Relaxed crystal structures

LiGaGeSiN4 (Pc), relaxed in r2SCAN:
{"group": "Pn", "cell": {"a": 5.032, "b": 5.346, "c": 6.226, "beta": 89.7}, "sites": [["Li", "2a", 0.992, 0.8314, 0.123], ["Ga", "2a", 0.9984, 0.3403, 0.3746], ["Ge", "2a", -0.0013, 0.8275, 0.6246], ["Si", "2a", 0.0004, 0.3296, 0.8736], ["N", "2a", 0.3676, 0.8022, 0.6067], ["N", "2a", 0.3456, 0.3276, 0.891], ["N", "2a", 0.4043, 0.8378, 0.1426], ["N", "2a", 0.3849, 0.3629, 0.3567]]}

LiAlGeSiN4 (I-4), relaxed in r2SCAN:
{"group": "I-4", "cell": {"a": 4.351, "c": 8.559}, "sites": [["Li", "2a", 0, 0, 0], ["Al", "2c", 0, 0.5, 0.25], ["Ge", "2b", 0, 0, 0.5], ["Si", "2d", 0, 0.5, 0.75], ["N", "8g", 0.2781, 0.2506, 0.1353]]}

LiAlGeSiN4 (Pc), relaxed in r2SCAN:
{"group": "Pn", "cell": {"a": 4.978, "b": 5.317, "c": 6.179, "beta": 89.81}, "sites": [["Li", "2a", 0.992, 0.8299, 0.123], ["Al", "2a", 0.9999, 0.3404, 0.3746], ["Ge", "2a", 1.001, 0.8277, 0.6244], ["Si", "2a", 0.0027, 0.3318, 0.8735], ["N", "2a", 0.3746, 0.7986, 0.6118], ["N", "2a", 0.3519, 0.3365, 0.8908], ["N", "2a", 0.4113, 0.8339, 0.1366], ["N", "2a", 0.3776, 0.3619, 0.3564]]}

LiAlGeSiN4 (I-4), relaxed in r2SCAN:
{"group": "I-4", "cell": {"a": 4.42, "c": 8.308}, "sites": [["Li", "2a", 0, 0, 0], ["Al", "2c", 0, 0.5, 0.25], ["Si", "2b", 0, 0, 0.5], ["Ge", "2d", 0, 0.5, 0.75], ["N", "8g", 0.2785, 0.2749, 0.1252]]}

LiAlGeSiN4 (Pc), relaxed in r2SCAN:
{"group": "Pn", "cell": {"a": 4.973, "b": 5.256, "c": 6.269, "beta": 90.08}, "sites": [["Li", "2a", 0.992, 0.8377, 0.123], ["Al", "2a", 1.0015, 0.3305, 0.3746], ["Si", "2a", 1.0025, 0.8229, 0.6232], ["Ge", "2a", 0.0031, 0.3295, 0.8717], ["N", "2a", 0.3519, 0.7952, 0.6208], ["N", "2a", 0.3765, 0.3328, 0.9004], ["N", "2a", 0.413, 0.8564, 0.125], ["N", "2a", 0.3789, 0.3371, 0.3453]]}

LiAlGeSiN4 (Pc), relaxed in r2SCAN:
{"group": "Pa", "cell": {"a": 9.97, "b": 5.224, "c": 6.261, "beta": 90.03}, "sites": [["Li", "2a", 0, 0.6516, 0], ["Si", "2a", 0.0004, 0.6428, 0.4999], ["Al", "2a", 0.0013, 0.148, 0.2498], ["Ge", "2a", 0.0009, 0.148, 0.7512], ["Li", "2a", 0.2463, -0.0118, 0.4998], ["Si", "2a", 0.2505, -0.0075, -0.0001], ["Al", "2a", 0.2496, 0.4906, 0.7514], ["Ge", "2a", 0.2507, 0.4911, 0.2473], ["N", "2a", 0.2012, 0.673, 0.0016], ["N", "2a", 0.1739, 0.6143, 0.4973], ["N", "2a", 0.1898, 0.1557, 0.2212], ["N", "2a", 0.188, 0.152, 0.7782], ["N", "2a", 0.4562, 0.0342, 0.5021], ["N", "2a", 0.426, 0.9926, -0.0015], ["N", "2a", 0.4376, 0.5153, 0.724], ["N", "2a", 0.4365, 0.5128, 0.276]]}
